Relaxed surfaces of BaPd5 (P6/mmm)

Miller indices refer to the conventional cell with roughly a = 5.6 Å, c = 4.3 Å. A slab's termination, or an adsorbate's site, needn't be the most stable one. Unless it was free, the lattice is the bulk crystal's, which may come from another functional.

A (11-21) slab (4 Ba and 20 Pd atoms), relaxed in r2SCAN with the first 12 atoms held:
24
Lattice="7.0511 0 0 0.5067 7.0329 0 0 0 23.9866" pbc="T T F"
Pd 2.688 0.314 10.239
Pd 5.123 1.486 10.239
Pd 0.507 2.659 10.239
Pd 1.851 5.003 10.239
Ba 5.376 5.003 10.239
Pd 2.942 2.737 11.409
Ba 0.507 0.472 12.578
Pd 4.032 0.472 12.578
Pd 5.376 2.816 12.578
Pd 0.76 3.988 12.578
Pd 3.195 5.16 12.578
Pd 5.63 5.239 13.748
Ba 2.691 2.504 7.864
Pd 4.85 0.017 8.003
Pd 6.158 2.455 7.952
Pd 0.366 4.836 8.003
Pd 2.891 5.966 7.952
Pd 0.262 0.244 9.057
Pd 5.505 0.631 14.833
Pd 1.025 5.445 14.833
Pd 6.807 3.019 14.861
Pd 3.5 6.573 14.861
Ba 3.246 3.02 15.09
Pd 0.899 0.837 15.851

A (11-21) slab (4 Ba and 20 Pd atoms), relaxed in r2SCAN with the first 12 atoms held:
24
Lattice="7.0511 0 0 0.5067 7.0329 0 0 0 23.9866" pbc="T T F"
Ba 2.691 2.504 6.614
Pd 6.158 2.455 6.702
Pd 2.891 5.966 6.702
Pd 4.85 0.017 6.753
Pd 0.366 4.836 6.753
Pd 0.262 0.244 7.807
Pd 2.688 0.314 8.989
Pd 5.123 1.486 8.989
Pd 0.507 2.659 8.989
Pd 1.851 5.003 8.989
Ba 5.376 5.003 8.989
Pd 2.942 2.737 10.159
Ba 0.524 0.487 11.227
Pd 4.03 0.46 11.289
Pd 0.748 3.986 11.289
Pd 5.334 2.797 11.38
Pd 3.173 5.119 11.38
Pd 5.624 5.233 12.52
Pd 5.529 0.655 13.518
Pd 1.05 5.468 13.518
Pd 6.839 3.035 13.597
Pd 3.519 6.603 13.597
Ba 3.246 3.021 13.862
Pd 0.909 0.846 14.562

A (11-21) slab with O added as an adsorbate (4 Ba, 1 O and 20 Pd atoms), relaxed in r2SCAN with the first 12 atoms held:
25
Lattice="7.0511 0 0 0.5067 7.0329 0 0 0 23.9866" pbc="T T F"
Pd 0.899 0.837 6.885
Ba 3.246 3.02 7.646
Pd 5.505 0.631 7.904
Pd 6.807 3.019 7.876
Pd 1.025 5.445 7.904
Pd 3.5 6.573 7.876
Pd 5.63 5.239 8.989
Ba 0.507 0.472 10.159
Pd 4.032 0.472 10.159
Pd 5.376 2.816 10.159
Pd 0.76 3.988 10.159
Pd 3.195 5.16 10.159
Pd 2.957 2.743 11.298
Pd 5.134 1.471 12.423
Ba 5.323 4.98 12.446
Pd 0.609 2.637 12.53
Pd 1.83 5.017 12.484
Pd 2.661 0.421 12.605
Pd 0.171 0.21 13.628
Pd 4.713 0.044 14.662
Pd 6.192 2.337 14.732
Pd 7.243 4.881 14.77
Pd 2.686 6.033 14.815
Ba 2.955 2.849 14.953
O 5.313 4.102 15.021

A (11-21) slab with O added as an adsorbate (4 Ba, 1 O and 20 Pd atoms), relaxed in r2SCAN with the first 12 atoms held:
25
Lattice="7.0511 0 0 0.5067 7.0329 0 0 0 23.9866" pbc="T T F"
Pd 0.899 0.837 6.885
Ba 3.246 3.02 7.646
Pd 5.505 0.631 7.904
Pd 6.807 3.019 7.876
Pd 1.025 5.445 7.904
Pd 3.5 6.573 7.876
Pd 5.63 5.239 8.989
Ba 0.507 0.472 10.159
Pd 4.032 0.472 10.159
Pd 5.376 2.816 10.159
Pd 0.76 3.988 10.159
Pd 3.195 5.16 10.159
Pd 2.953 2.744 11.331
Pd 2.723 0.351 12.539
Pd 5.133 1.49 12.466
Pd 0.517 2.675 12.47
Pd 1.832 5.004 12.501
Ba 5.362 4.971 12.451
Pd 0.256 0.214 13.592
Pd 4.828 0.012 14.668
Pd 6.201 2.379 14.744
Pd 2.855 6.013 14.784
Pd 7.381 5.047 14.937
Ba 2.642 2.534 15.064
O 0.416 3.318 15.889

A (11-21) slab (4 Ba and 20 Pd atoms), relaxed in r2SCAN with the first 12 atoms held:
24
Lattice="7.0511 0 0 0.5067 7.0329 0 0 0 23.9866" pbc="T T F"
Pd 0.899 0.837 6.885
Ba 3.246 3.02 7.646
Pd 5.505 0.631 7.904
Pd 6.807 3.019 7.876
Pd 1.025 5.445 7.904
Pd 3.5 6.573 7.876
Pd 5.63 5.239 8.989
Ba 0.507 0.472 10.159
Pd 4.032 0.472 10.159
Pd 5.376 2.816 10.159
Pd 0.76 3.988 10.159
Pd 3.195 5.16 10.159
Pd 2.938 2.734 11.315
Ba 5.354 4.984 12.42
Pd 2.703 0.34 12.54
Pd 5.13 1.479 12.451
Pd 0.532 2.672 12.539
Pd 1.843 5.011 12.451
Pd 0.241 0.225 13.652
Pd 7.374 4.802 14.671
Pd 5.317 7.012 14.669
Pd 6.112 2.42 14.766
Pd 2.851 5.923 14.767
Ba 2.7 2.515 14.883
